Relaxed structures from a DFT study of an adlayer of SiH on Ru/Si-terminated CsCl-type RuSi(110)

They can include metastable forms and reference structures, such as a clean host or a free molecule. Learned potentials proposed many of the starting structures, and made any amorphous part.

A slab (HRu32Si33), relaxed in rev-vdW-DF2 with the first 32 atoms held:
66
Lattice="10.1525 0 0 -3.3842 9.5719 0 0 0 25" pbc="T T F"
Ru 0.846 1.196 6
Si 3.384 1.196 6
Ru 5.922 1.196 6
Si 8.46 1.196 6
Si 0 3.59 6
Ru 2.538 3.59 6
Si 5.076 3.59 6
Ru 7.614 3.59 6
Ru -0.846 5.982 6
Si 1.692 5.982 6
Ru 4.23 5.982 6
Si 6.768 5.982 6
Si -1.692 8.375 6
Ru 0.846 8.375 6
Si 3.384 8.375 6
Ru 5.922 8.375 6
Si 0 0 8.072
Ru 2.538 0 8.072
Si 5.076 0 8.072
Ru 7.614 0 8.072
Ru -0.846 2.393 8.072
Si 1.692 2.393 8.072
Ru 4.23 2.393 8.072
Si 6.768 2.393 8.072
Si -1.692 4.786 8.072
Ru 0.846 4.786 8.072
Si 3.384 4.786 8.072
Ru 5.922 4.786 8.072
Ru -2.538 7.179 8.072
Si 0 7.179 8.072
Ru 2.538 7.179 8.072
Si 5.076 7.179 8.072
Ru 0.858 1.191 10.106
Si 3.407 1.236 10.142
Ru 5.924 1.194 10.087
Ru 2.546 3.586 10.085
Ru 7.618 3.588 10.087
Si 6.739 5.948 10.142
Ru -0.871 6.004 10.137
Ru 4.236 5.976 10.085
Ru 0.817 8.392 10.137
Ru 5.931 8.366 10.106
Si 8.455 1.2 10.178
Si 0.002 3.586 10.183
Si 5.08 3.587 10.183
Si 1.707 5.972 10.171
Si -1.705 8.384 10.213
Si 3.388 8.375 10.183
Ru 7.597 0.01 12.127
Ru 4.236 2.38 12.121
Ru 9.291 2.406 12.127
Ru 0.878 4.753 12.12
Ru 5.937 4.785 12.121
Ru 2.58 7.16 12.12
Ru 2.501 0.021 12.198
Si 10.092 0.043 12.226
Si 0.115 7.098 12.226
Ru 7.582 7.207 12.198
Si 1.686 2.373 12.311
Si 6.77 2.392 12.276
Si -1.679 4.8 12.277
Si 3.397 4.777 12.27
Si 5.093 7.192 12.311
Si 1.684 9.555 12.277
Si -1.383 8.157 13.964
H -1.081 7.943 15.423

A slab (HRu32Si33), relaxed in rev-vdW-DF2 with the first 32 atoms held:
66
Lattice="10.1525 0 0 -3.3842 9.5719 0 0 0 25" pbc="T T F"
Ru 0.846 1.196 6
Si 3.384 1.196 6
Ru 5.922 1.196 6
Si 8.46 1.196 6
Si 0 3.59 6
Ru 2.538 3.59 6
Si 5.076 3.59 6
Ru 7.614 3.59 6
Ru -0.846 5.982 6
Si 1.692 5.982 6
Ru 4.23 5.982 6
Si 6.768 5.982 6
Si -1.692 8.375 6
Ru 0.846 8.375 6
Si 3.384 8.375 6
Ru 5.922 8.375 6
Si 0 0 8.072
Ru 2.538 0 8.072
Si 5.076 0 8.072
Ru 7.614 0 8.072
Ru -0.846 2.393 8.072
Si 1.692 2.393 8.072
Ru 4.23 2.393 8.072
Si 6.768 2.393 8.072
Si -1.692 4.786 8.072
Ru 0.846 4.786 8.072
Si 3.384 4.786 8.072
Ru 5.922 4.786 8.072
Ru -2.538 7.179 8.072
Si 0 7.179 8.072
Ru 2.538 7.179 8.072
Si 5.076 7.179 8.072
Ru 0.846 1.196 10.094
Ru 5.922 1.196 10.092
Ru 2.529 3.576 10.082
Ru 7.593 3.605 10.116
Ru -0.846 5.982 10.092
Ru 4.23 5.982 10.114
Ru 0.868 8.36 10.116
Ru 5.932 8.388 10.082
Si 3.385 1.186 10.178
Si 8.46 1.207 10.178
Si -0.01 3.586 10.178
Si 5.081 3.584 10.194
Si 1.685 5.985 10.194
Si 6.775 5.98 10.194
Si -1.682 8.379 10.178
Si 3.379 8.381 10.194
Ru 7.62 0.033 12.124
Ru 4.224 2.359 12.124
Ru 9.299 2.398 12.126
Ru 0.816 4.769 12.124
Ru -2.509 7.196 12.124
Ru -0.839 9.567 12.126
Si 3.27 4.625 12.167
Ru 5.871 4.822 12.188
Ru 2.59 7.142 12.187
Si 5.19 7.34 12.167
Si 0.034 0.048 12.307
Si 1.658 2.345 12.307
Si 6.759 2.442 12.277
Si 8.411 4.779 12.277
Si 0.05 7.186 12.277
Si 1.702 9.522 12.277
Si 4.231 5.981 13.806
H 4.23 5.982 15.304

A slab (HRu32Si33), relaxed in rev-vdW-DF2 with the first 32 atoms held:
66
Lattice="10.1525 0 0 -3.3842 9.5719 0 0 0 25" pbc="T T F"
Ru 0.846 1.196 6
Si 3.384 1.196 6
Ru 5.922 1.196 6
Si 8.46 1.196 6
Si 0 3.59 6
Ru 2.538 3.59 6
Si 5.076 3.59 6
Ru 7.614 3.59 6
Ru -0.846 5.982 6
Si 1.692 5.982 6
Ru 4.23 5.982 6
Si 6.768 5.982 6
Si -1.692 8.375 6
Ru 0.846 8.375 6
Si 3.384 8.375 6
Ru 5.922 8.375 6
Si 0 0 8.072
Ru 2.538 0 8.072
Si 5.076 0 8.072
Ru 7.614 0 8.072
Ru -0.846 2.393 8.072
Si 1.692 2.393 8.072
Ru 4.23 2.393 8.072
Si 6.768 2.393 8.072
Si -1.692 4.786 8.072
Ru 0.846 4.786 8.072
Si 3.384 4.786 8.072
Ru 5.922 4.786 8.072
Ru -2.538 7.179 8.072
Si 0 7.179 8.072
Ru 2.538 7.179 8.072
Si 5.076 7.179 8.072
Ru 0.843 1.199 10.087
Ru 5.914 1.2 10.084
Si 5.054 3.55 10.141
Ru 2.537 3.593 10.087
Ru 7.602 3.594 10.106
Ru -0.855 5.992 10.106
Ru 4.259 5.967 10.138
Si -1.663 8.409 10.142
Ru 0.84 8.382 10.085
Ru 5.948 8.355 10.138
Si 3.38 1.199 10.183
Si 8.459 1.201 10.184
Si 0.005 3.586 10.178
Si 1.687 5.983 10.183
Si 6.781 5.973 10.212
Si 3.369 8.386 10.171
Ru 2.522 0.001 12.12
Ru 7.581 0.034 12.119
Ru -0.831 2.381 12.128
Ru 4.225 2.406 12.12
Ru 0.863 4.775 12.128
Ru 2.496 7.198 12.119
Si -1.632 4.744 12.226
Ru 5.959 4.765 12.197
Ru -2.506 7.15 12.197
Si 4.962 7.261 12.225
Si 5.062 0.009 12.27
Si 1.691 2.394 12.276
Si 6.775 2.414 12.311
Si 3.393 4.803 12.276
Si -0.017 7.167 12.311
Si 6.754 9.558 12.277
Si 6.457 6.202 13.964
H 6.149 6.42 15.421

A slab (HRu32Si33), relaxed in rev-vdW-DF2 with the first 32 atoms held:
66
Lattice="10.1525 0 0 -3.3842 9.5719 0 0 0 25" pbc="T T F"
Ru 0.846 1.196 6
Si 3.384 1.196 6
Ru 5.922 1.196 6
Si 8.46 1.196 6
Si 0 3.59 6
Ru 2.538 3.59 6
Si 5.076 3.59 6
Ru 7.614 3.59 6
Ru -0.846 5.982 6
Si 1.692 5.982 6
Ru 4.23 5.982 6
Si 6.768 5.982 6
Si -1.692 8.375 6
Ru 0.846 8.375 6
Si 3.384 8.375 6
Ru 5.922 8.375 6
Si 0 0 8.072
Ru 2.538 0 8.072
Si 5.076 0 8.072
Ru 7.614 0 8.072
Ru -0.846 2.393 8.072
Si 1.692 2.393 8.072
Ru 4.23 2.393 8.072
Si 6.768 2.393 8.072
Si -1.692 4.786 8.072
Ru 0.846 4.786 8.072
Si 3.384 4.786 8.072
Ru 5.922 4.786 8.072
Ru -2.538 7.179 8.072
Si 0 7.179 8.072
Ru 2.538 7.179 8.072
Si 5.076 7.179 8.072
Ru 0.871 1.176 10.114
Ru 5.893 1.209 10.144
Ru 2.54 3.587 10.103
Si 5.092 3.623 10.13
Ru 7.618 3.583 10.082
Ru -0.839 5.982 10.086
Ru 4.234 5.982 10.079
Ru 0.803 8.41 10.146
Ru 5.931 8.369 10.084
Si 3.378 1.218 10.216
Si 8.464 1.195 10.183
Si -0.005 3.591 10.18
Si 1.693 5.979 10.183
Si 6.77 5.977 10.179
Si -1.714 8.353 10.166
Si 3.4 8.366 10.175
Ru 9.291 2.396 12.123
Ru 0.831 4.796 12.13
Ru 5.908 4.752 12.109
Ru 2.563 7.146 12.115
Ru -2.531 7.157 12.118
Ru 4.282 9.548 12.123
Ru 2.489 0.023 12.247
Si 1.645 2.437 12.24
Ru 4.201 2.421 12.195
Si 0.011 7.182 12.246
Si 1.811 9.495 12.235
Si 0.008 0.005 12.277
Si 6.772 2.375 12.292
Si 3.374 4.771 12.32
Si 8.447 4.766 12.267
Si 5.082 7.155 12.262
H -0.83 9.509 13.962
Si 3.944 1.032 14.125

A slab (H4Ru32Si36), relaxed in rev-vdW-DF2 with the first 32 atoms held:
72
Lattice="10.1525 0 0 -3.3842 9.5719 0 0 0 25" pbc="T T F"
Ru 0.846 1.196 6
Si 3.384 1.196 6
Ru 5.922 1.196 6
Si 8.46 1.196 6
Si 0 3.59 6
Ru 2.538 3.59 6
Si 5.076 3.59 6
Ru 7.614 3.59 6
Ru -0.846 5.982 6
Si 1.692 5.982 6
Ru 4.23 5.982 6
Si 6.768 5.982 6
Si -1.692 8.375 6
Ru 0.846 8.375 6
Si 3.384 8.375 6
Ru 5.922 8.375 6
Si 0 0 8.072
Ru 2.538 0 8.072
Si 5.076 0 8.072
Ru 7.614 0 8.072
Ru -0.846 2.393 8.072
Si 1.692 2.393 8.072
Ru 4.23 2.393 8.072
Si 6.768 2.393 8.072
Si -1.692 4.786 8.072
Ru 0.846 4.786 8.072
Si 3.384 4.786 8.072
Ru 5.922 4.786 8.072
Ru -2.538 7.179 8.072
Si 0 7.179 8.072
Ru 2.538 7.179 8.072
Si 5.076 7.179 8.072
Ru 0.823 1.212 10.136
Ru 5.912 1.181 10.087
Ru 2.538 3.589 10.12
Ru 7.614 3.59 10.134
Ru -0.835 5.997 10.087
Ru 4.253 5.966 10.136
Ru 0.846 8.376 10.081
Ru 5.922 8.375 10.119
Si 3.369 1.176 10.181
Si 8.484 1.158 10.177
Si 0.045 3.58 10.177
Si 5.032 3.599 10.178
Si 1.707 6.003 10.18
Si 6.745 6.02 10.178
Si -1.677 8.396 10.181
Si 3.37 8.354 10.18
Si 6.727 2.335 12.017
Si -1.649 4.844 12.018
Ru 2.508 7.2 12.135
Ru -0.816 9.55 12.135
Ru 7.639 0.045 12.184
Ru 4.265 2.43 12.184
Ru 0.812 4.748 12.184
Ru 7.59 7.133 12.184
Si 5.107 0.043 12.33
Ru -0.798 2.359 12.28
Si 1.742 2.378 12.318
Si 3.335 4.801 12.319
Ru 5.873 4.82 12.283
Si -0.031 7.136 12.33
Si 5.045 7.221 12.319
Si -3.353 9.53 12.319
Si 7.838 1.714 14.116
Si 5.775 3.175 14.118
Si -0.697 4.001 14.116
Si 7.391 5.461 14.117
H 8.163 1.22 15.497
H 5.196 3.306 15.498
H -0.125 3.863 15.499
H 7.079 5.964 15.497

A slab (H4Ru32Si36), relaxed in rev-vdW-DF2 with the first 32 atoms held:
72
Lattice="10.1525 0 0 -3.3842 9.5719 0 0 0 25" pbc="T T F"
Ru 0.846 1.196 6
Si 3.384 1.196 6
Ru 5.922 1.196 6
Si 8.46 1.196 6
Si 0 3.59 6
Ru 2.538 3.59 6
Si 5.076 3.59 6
Ru 7.614 3.59 6
Ru -0.846 5.982 6
Si 1.692 5.982 6
Ru 4.23 5.982 6
Si 6.768 5.982 6
Si -1.692 8.375 6
Ru 0.846 8.375 6
Si 3.384 8.375 6
Ru 5.922 8.375 6
Si 0 0 8.072
Ru 2.538 0 8.072
Si 5.076 0 8.072
Ru 7.614 0 8.072
Ru -0.846 2.393 8.072
Si 1.692 2.393 8.072
Ru 4.23 2.393 8.072
Si 6.768 2.393 8.072
Si -1.692 4.786 8.072
Ru 0.846 4.786 8.072
Si 3.384 4.786 8.072
Ru 5.922 4.786 8.072
Ru -2.538 7.179 8.072
Si 0 7.179 8.072
Ru 2.538 7.179 8.072
Si 5.076 7.179 8.072
Ru 0.86 1.179 10.108
Ru 5.918 1.185 10.07
Ru 7.59 3.624 10.101
Ru 4.241 5.971 10.081
Si 3.413 8.385 10.146
Ru 5.938 8.362 10.088
Si 3.397 1.2 10.151
Si 8.449 1.193 10.159
Si -0.03 3.596 10.174
Ru 2.576 3.561 10.151
Si 5.084 3.564 10.176
Ru -0.836 5.985 10.185
Si 1.695 5.993 10.168
Si 6.738 5.961 10.154
Si -1.724 8.366 10.19
Ru 0.76 8.41 10.177
Ru 9.245 2.404 12.103
Ru 2.6 7.237 12.08
Ru 4.255 9.566 12.118
Ru 4.372 2.213 12.223
Si 1.538 2.381 12.179
Ru 0.917 4.736 12.204
Ru 5.819 4.692 12.191
Si 3.367 4.956 12.195
Ru 7.553 7.207 12.177
Si 10.074 0.034 12.265
Ru 2.409 0.097 12.332
Si 6.799 2.344 12.285
Si 8.447 4.802 12.282
Si 0.149 7.089 12.277
Si 1.769 9.525 12.274
Si 5.093 7.19 12.359
Si -1.356 8.027 13.973
Si 2.968 1.663 14.136
Si 4.504 3.798 14.076
Si 2.044 3.918 14.289
H -1.042 7.879 15.435
H 3.317 1.211 15.524
H 5.027 3.703 15.48
H 1.422 4.38 15.581

A slab (H6Ru32Si38), relaxed in rev-vdW-DF2 with the first 32 atoms held:
76
Lattice="10.1525 0 0 -3.3842 9.5719 0 0 0 25" pbc="T T F"
Ru 0.846 1.196 6
Si 3.384 1.196 6
Ru 5.922 1.196 6
Si 8.46 1.196 6
Si 0 3.59 6
Ru 2.538 3.59 6
Si 5.076 3.59 6
Ru 7.614 3.59 6
Ru -0.846 5.982 6
Si 1.692 5.982 6
Ru 4.23 5.982 6
Si 6.768 5.982 6
Si -1.692 8.375 6
Ru 0.846 8.375 6
Si 3.384 8.375 6
Ru 5.922 8.375 6
Si 0 0 8.072
Ru 2.538 0 8.072
Si 5.076 0 8.072
Ru 7.614 0 8.072
Ru -0.846 2.393 8.072
Si 1.692 2.393 8.072
Ru 4.23 2.393 8.072
Si 6.768 2.393 8.072
Si -1.692 4.786 8.072
Ru 0.846 4.786 8.072
Si 3.384 4.786 8.072
Ru 5.922 4.786 8.072
Ru -2.538 7.179 8.072
Si 0 7.179 8.072
Ru 2.538 7.179 8.072
Si 5.076 7.179 8.072
Ru 5.911 1.18 10.093
Ru 7.61 3.585 10.115
Ru -0.842 5.987 10.115
Ru 0.857 8.392 10.094
Ru 0.823 1.219 10.155
Si 3.375 1.203 10.2
Si 8.48 1.158 10.168
Si 0.025 3.572 10.156
Ru 2.509 3.603 10.155
Si 5.034 3.596 10.167
Si 1.734 5.976 10.167
Ru 4.259 5.968 10.155
Si 6.743 6 10.156
Si -1.712 8.414 10.168
Si 3.393 8.369 10.2
Ru 5.945 8.352 10.155
Si 6.735 2.346 12.023
Si -1.693 4.786 12.018
Si 0.032 7.226 12.023
Ru 7.66 0.07 12.194
Ru 4.283 2.461 12.194
Ru 2.485 7.111 12.194
Ru -0.893 9.502 12.195
Si 0 0 12.322
Si 5.077 0 12.33
Ru -0.839 2.414 12.299
Si 1.733 2.364 12.321
Ru 0.83 4.768 12.299
Si 3.384 4.786 12.321
Ru 5.937 4.804 12.3
Si 5.035 7.208 12.321
Ru 7.606 7.158 12.3
Si 7.806 1.674 14.132
Si 5.745 3.133 14.133
Si 1.022 6.438 14.132
Si -1.039 7.898 14.133
Si -0.67 4.063 14.174
Si 7.438 5.509 14.175
H 8.215 1.254 15.517
H 5.207 3.375 15.516
H 1.558 6.197 15.516
H -1.449 8.318 15.518
H -0.189 3.72 15.556
H 6.956 5.851 15.557

A slab (H6Ru32Si38), relaxed in rev-vdW-DF2 with the first 32 atoms held:
76
Lattice="10.1525 0 0 -3.3842 9.5719 0 0 0 25" pbc="T T F"
Ru 0.846 1.196 6
Si 3.384 1.196 6
Ru 5.922 1.196 6
Si 8.46 1.196 6
Si 0 3.59 6
Ru 2.538 3.59 6
Si 5.076 3.59 6
Ru 7.614 3.59 6
Ru -0.846 5.982 6
Si 1.692 5.982 6
Ru 4.23 5.982 6
Si 6.768 5.982 6
Si -1.692 8.375 6
Ru 0.846 8.375 6
Si 3.384 8.375 6
Ru 5.922 8.375 6
Si 0 0 8.072
Ru 2.538 0 8.072
Si 5.076 0 8.072
Ru 7.614 0 8.072
Ru -0.846 2.393 8.072
Si 1.692 2.393 8.072
Ru 4.23 2.393 8.072
Si 6.768 2.393 8.072
Si -1.692 4.786 8.072
Ru 0.846 4.786 8.072
Si 3.384 4.786 8.072
Ru 5.922 4.786 8.072
Ru -2.538 7.179 8.072
Si 0 7.179 8.072
Ru 2.538 7.179 8.072
Si 5.076 7.179 8.072
Ru 0.846 1.196 10.136
Ru 5.922 1.196 10.065
Si 0.009 3.561 10.141
Ru 2.5 3.617 10.128
Ru 7.62 3.59 10.067
Ru -0.846 5.982 10.106
Si 1.717 5.983 10.138
Ru 4.23 5.982 10.133
Si 6.743 5.982 10.138
Ru 5.961 8.348 10.128
Si -1.702 8.404 10.141
Ru 0.84 8.375 10.067
Si 3.43 1.193 10.247
Si 8.415 1.2 10.247
Si 5.095 3.553 10.21
Si 3.366 8.412 10.21
Si 8.414 4.703 11.976
Si 0.047 7.262 11.976
Ru 4.069 2.506 12.238
Ru 5.915 4.858 12.22
Ru 2.545 7.107 12.221
Ru 4.392 9.458 12.238
Ru 2.457 0.016 12.277
Ru -0.765 2.377 12.277
Si 1.629 2.417 12.304
Ru 0.802 4.817 12.287
Si 3.348 4.799 12.274
Ru -2.494 7.148 12.287
Si 5.113 7.165 12.274
Si -3.321 9.548 12.304
Si 6.012 2.873 13.486
Si 2.45 9.092 13.487
Si 3.967 0.831 13.98
Si 7.879 1.561 13.98
Si -0.658 4.061 14.132
Si 7.444 5.502 14.123
Si 1.017 6.462 14.124
Si -1.033 7.903 14.131
H 3.712 1.061 15.441
H 8.134 1.331 15.441
H -0.209 3.694 15.52
H 6.911 5.766 15.503
H 1.552 6.196 15.504
H -1.48 8.269 15.52

A slab (H6Ru32Si38), relaxed in rev-vdW-DF2 with the first 32 atoms held:
76
Lattice="10.1525 0 0 -3.3842 9.5719 0 0 0 25" pbc="T T F"
Ru 0.846 1.196 6
Si 3.384 1.196 6
Ru 5.922 1.196 6
Si 8.46 1.196 6
Si 0 3.59 6
Ru 2.538 3.59 6
Si 5.076 3.59 6
Ru 7.614 3.59 6
Ru -0.846 5.982 6
Si 1.692 5.982 6
Ru 4.23 5.982 6
Si 6.768 5.982 6
Si -1.692 8.375 6
Ru 0.846 8.375 6
Si 3.384 8.375 6
Ru 5.922 8.375 6
Si 0 0 8.072
Ru 2.538 0 8.072
Si 5.076 0 8.072
Ru 7.614 0 8.072
Ru -0.846 2.393 8.072
Si 1.692 2.393 8.072
Ru 4.23 2.393 8.072
Si 6.768 2.393 8.072
Si -1.692 4.786 8.072
Ru 0.846 4.786 8.072
Si 3.384 4.786 8.072
Ru 5.922 4.786 8.072
Ru -2.538 7.179 8.072
Si 0 7.179 8.072
Ru 2.538 7.179 8.072
Si 5.076 7.179 8.072
Ru 0.826 1.211 10.098
Ru 5.895 1.216 10.125
Ru -0.873 6.002 10.125
Ru 4.21 5.997 10.098
Si 3.405 1.182 10.155
Si 8.447 1.187 10.152
Ru 7.702 3.528 10.16
Si 0.004 3.606 10.152
Ru 2.495 3.62 10.152
Si 5.097 3.575 10.154
Si 1.679 5.973 10.152
Si 6.789 5.968 10.154
Ru 0.934 8.314 10.16
Si -1.672 8.361 10.155
Si 3.388 8.391 10.152
Ru 5.879 8.406 10.152
Ru 5.973 4.75 12.075
Ru -0.795 9.536 12.076
Si 0.151 0.005 12.185
Ru 7.464 0.108 12.229
Si 1.738 2.248 12.187
Ru 4.157 2.445 12.209
Si 3.535 4.791 12.184
Ru 0.696 4.894 12.229
Si 5.122 7.035 12.186
Ru 7.542 7.23 12.209
Si 5.031 0.057 12.303
Si 6.7 2.417 12.302
Si 8.415 4.843 12.303
Si -0.069 7.203 12.302
Ru -0.721 2.306 12.359
Ru 2.664 7.092 12.359
Si 8.847 0.751 14.144
Si 0.551 3.375 14.144
Si 2.08 5.537 14.145
Si 3.935 8.16 14.145
Si 2.995 3.27 14.325
Si 6.378 8.055 14.325
H 8.421 1.198 15.515
H -0.013 3.627 15.514
H 1.651 5.985 15.514
H 3.371 8.413 15.515
H 3.656 2.804 15.597
H 7.041 7.59 15.596

A slab (H6Ru32Si38), relaxed in rev-vdW-DF2 with the first 32 atoms held:
76
Lattice="10.1525 0 0 -3.3842 9.5719 0 0 0 25" pbc="T T F"
Ru 0.846 1.196 6
Si 3.384 1.196 6
Ru 5.922 1.196 6
Si 8.46 1.196 6
Si 0 3.59 6
Ru 2.538 3.59 6
Si 5.076 3.59 6
Ru 7.614 3.59 6
Ru -0.846 5.982 6
Si 1.692 5.982 6
Ru 4.23 5.982 6
Si 6.768 5.982 6
Si -1.692 8.375 6
Ru 0.846 8.375 6
Si 3.384 8.375 6
Ru 5.922 8.375 6
Si 0 0 8.072
Ru 2.538 0 8.072
Si 5.076 0 8.072
Ru 7.614 0 8.072
Ru -0.846 2.393 8.072
Si 1.692 2.393 8.072
Ru 4.23 2.393 8.072
Si 6.768 2.393 8.072
Si -1.692 4.786 8.072
Ru 0.846 4.786 8.072
Si 3.384 4.786 8.072
Ru 5.922 4.786 8.072
Ru -2.538 7.179 8.072
Si 0 7.179 8.072
Ru 2.538 7.179 8.072
Si 5.076 7.179 8.072
Ru 0.809 1.224 10.124
Ru 5.864 1.189 10.139
Si 8.471 1.171 10.138
Si 0.026 3.587 10.137
Ru 2.562 3.575 10.104
Si 5.055 3.592 10.132
Ru 7.612 3.588 10.107
Ru 4.294 5.938 10.117
Ru -0.857 6.041 10.137
Si 1.725 5.967 10.15
Si 6.759 6.005 10.129
Si 3.411 8.349 10.15
Ru 5.948 8.358 10.1
Si 3.364 1.2 10.202
Si -1.701 8.396 10.202
Ru 0.806 8.405 10.235
Si 6.727 2.336 12.043
Si -1.664 4.842 12.028
Ru 7.676 0.029 12.108
Ru 0.824 4.712 12.115
Ru 2.646 7.099 12.102
Si 10.083 0.055 12.296
Ru 2.322 0.159 12.277
Si 1.62 2.443 12.291
Ru 9.26 2.421 12.278
Ru 4.149 2.526 12.267
Si 3.348 4.781 12.301
Ru 5.971 4.762 12.271
Si 0.246 7.037 12.328
Si 5.07 7.208 12.301
Ru 7.468 7.223 12.265
Si 1.907 9.384 12.325
Si 3.932 0.822 13.909
Si -1.153 7.993 13.91
Si 5.64 3.226 14.136
Si 7.327 5.577 14.133
Si 7.775 2.011 14.249
Si -0.926 4.005 14.225
H 8.001 0.986 15.321
H 4.167 0.632 15.374
H 0.055 4.094 15.357
H -0.897 7.836 15.376
H 5.123 3.511 15.519
H 6.884 5.954 15.519

A slab (H8Ru32Si40), relaxed in rev-vdW-DF2 with the first 32 atoms held:
80
Lattice="10.1525 0 0 -3.3842 9.5719 0 0 0 25" pbc="T T F"
Ru 0.846 1.196 6
Si 3.384 1.196 6
Ru 5.922 1.196 6
Si 8.46 1.196 6
Si 0 3.59 6
Ru 2.538 3.59 6
Si 5.076 3.59 6
Ru 7.614 3.59 6
Ru -0.846 5.982 6
Si 1.692 5.982 6
Ru 4.23 5.982 6
Si 6.768 5.982 6
Si -1.692 8.375 6
Ru 0.846 8.375 6
Si 3.384 8.375 6
Ru 5.922 8.375 6
Si 0 0 8.072
Ru 2.538 0 8.072
Si 5.076 0 8.072
Ru 7.614 0 8.072
Ru -0.846 2.393 8.072
Si 1.692 2.393 8.072
Ru 4.23 2.393 8.072
Si 6.768 2.393 8.072
Si -1.692 4.786 8.072
Ru 0.846 4.786 8.072
Si 3.384 4.786 8.072
Ru 5.922 4.786 8.072
Ru -2.538 7.179 8.072
Si 0 7.179 8.072
Ru 2.538 7.179 8.072
Si 5.076 7.179 8.072
Ru 0.846 1.196 10.114
Ru 2.538 3.589 10.114
Ru 4.23 5.982 10.114
Ru 5.922 8.375 10.114
Si 3.414 1.175 10.151
Ru 5.922 1.196 10.204
Si 8.43 1.217 10.151
Si -0.03 3.61 10.152
Si 5.106 3.568 10.151
Ru 7.614 3.588 10.204
Ru -0.847 5.982 10.204
Si 1.662 6.003 10.152
Si 6.798 5.961 10.151
Si -1.663 8.354 10.151
Ru 0.846 8.375 10.204
Si 3.354 8.396 10.152
Si 0 0 12.017
Si 1.692 2.393 12.017
Si 3.384 4.786 12.017
Si 5.076 7.179 12.017
Ru 2.527 0.004 12.308
Si 5.076 0 12.349
Ru -0.837 2.385 12.309
Ru 4.219 2.397 12.308
Si 6.768 2.393 12.349
Si -1.692 4.786 12.349
Ru 0.855 4.779 12.309
Ru 5.912 4.79 12.308
Si 0 7.179 12.349
Ru 2.547 7.172 12.309
Ru 7.603 7.183 12.308
Ru 4.239 9.565 12.309
Si 9.13 0.721 14.173
Si 2.712 1.67 14.173
Si 0.67 3.114 14.173
Si 4.404 4.062 14.173
Si 2.362 5.506 14.173
Si 6.096 6.455 14.173
Si 4.055 7.9 14.173
Si -2.364 8.848 14.173
H 8.631 1.074 15.547
H 3.211 1.317 15.548
H 0.171 3.467 15.547
H 4.903 3.71 15.548
H 1.863 5.86 15.548
H 6.595 6.103 15.548
H 3.555 8.252 15.547
H -1.865 8.496 15.548

A slab (H8Ru32Si40), relaxed in rev-vdW-DF2 with the first 32 atoms held:
80
Lattice="10.1525 0 0 -3.3842 9.5719 0 0 0 25" pbc="T T F"
Ru 0.846 1.196 6
Si 3.384 1.196 6
Ru 5.922 1.196 6
Si 8.46 1.196 6
Si 0 3.59 6
Ru 2.538 3.59 6
Si 5.076 3.59 6
Ru 7.614 3.59 6
Ru -0.846 5.982 6
Si 1.692 5.982 6
Ru 4.23 5.982 6
Si 6.768 5.982 6
Si -1.692 8.375 6
Ru 0.846 8.375 6
Si 3.384 8.375 6
Ru 5.922 8.375 6
Si 0 0 8.072
Ru 2.538 0 8.072
Si 5.076 0 8.072
Ru 7.614 0 8.072
Ru -0.846 2.393 8.072
Si 1.692 2.393 8.072
Ru 4.23 2.393 8.072
Si 6.768 2.393 8.072
Si -1.692 4.786 8.072
Ru 0.846 4.786 8.072
Si 3.384 4.786 8.072
Ru 5.922 4.786 8.072
Ru -2.538 7.179 8.072
Si 0 7.179 8.072
Ru 2.538 7.179 8.072
Si 5.076 7.179 8.072
Ru 0.851 1.204 10.156
Si 3.364 1.208 10.157
Ru 5.927 1.204 10.156
Si 8.441 1.209 10.156
Si 0.018 3.575 10.158
Ru 2.531 3.58 10.157
Si 5.094 3.575 10.157
Ru 7.607 3.58 10.156
Ru -0.841 5.99 10.156
Si 1.672 5.994 10.157
Ru 4.236 5.99 10.155
Si 6.748 5.994 10.157
Si -1.674 8.361 10.157
Ru 0.839 8.366 10.157
Si 3.402 8.361 10.157
Ru 5.915 8.366 10.156
Si 10.151 0.001 12.05
Si -1.693 4.787 12.049
Si 3.384 4.788 12.05
Si 5.075 0.002 12.05
Si 1.691 2.394 12.296
Ru 4.226 2.389 12.311
Si 6.768 2.395 12.296
Ru 9.303 2.39 12.311
Ru 0.842 4.784 12.311
Ru 5.918 4.782 12.31
Si -0.002 7.18 12.296
Ru 2.536 7.175 12.311
Si 5.075 7.18 12.296
Ru 7.61 7.175 12.311
Ru -0.851 9.568 12.311
Ru 4.227 9.57 12.31
Si 4.032 0.73 14.152
Si 9.109 0.731 14.152
Si -0.659 4.049 14.152
Si 4.417 4.048 14.151
Si 2.34 5.516 14.152
Si 7.416 5.516 14.152
Si -2.351 8.834 14.152
Si 2.725 8.834 14.151
H 3.575 1.058 15.548
H 8.65 1.059 15.548
H -0.2 3.727 15.549
H 4.876 3.727 15.549
H 1.883 5.846 15.548
H 6.956 5.846 15.547
H -1.893 8.513 15.549
H 3.184 8.514 15.549
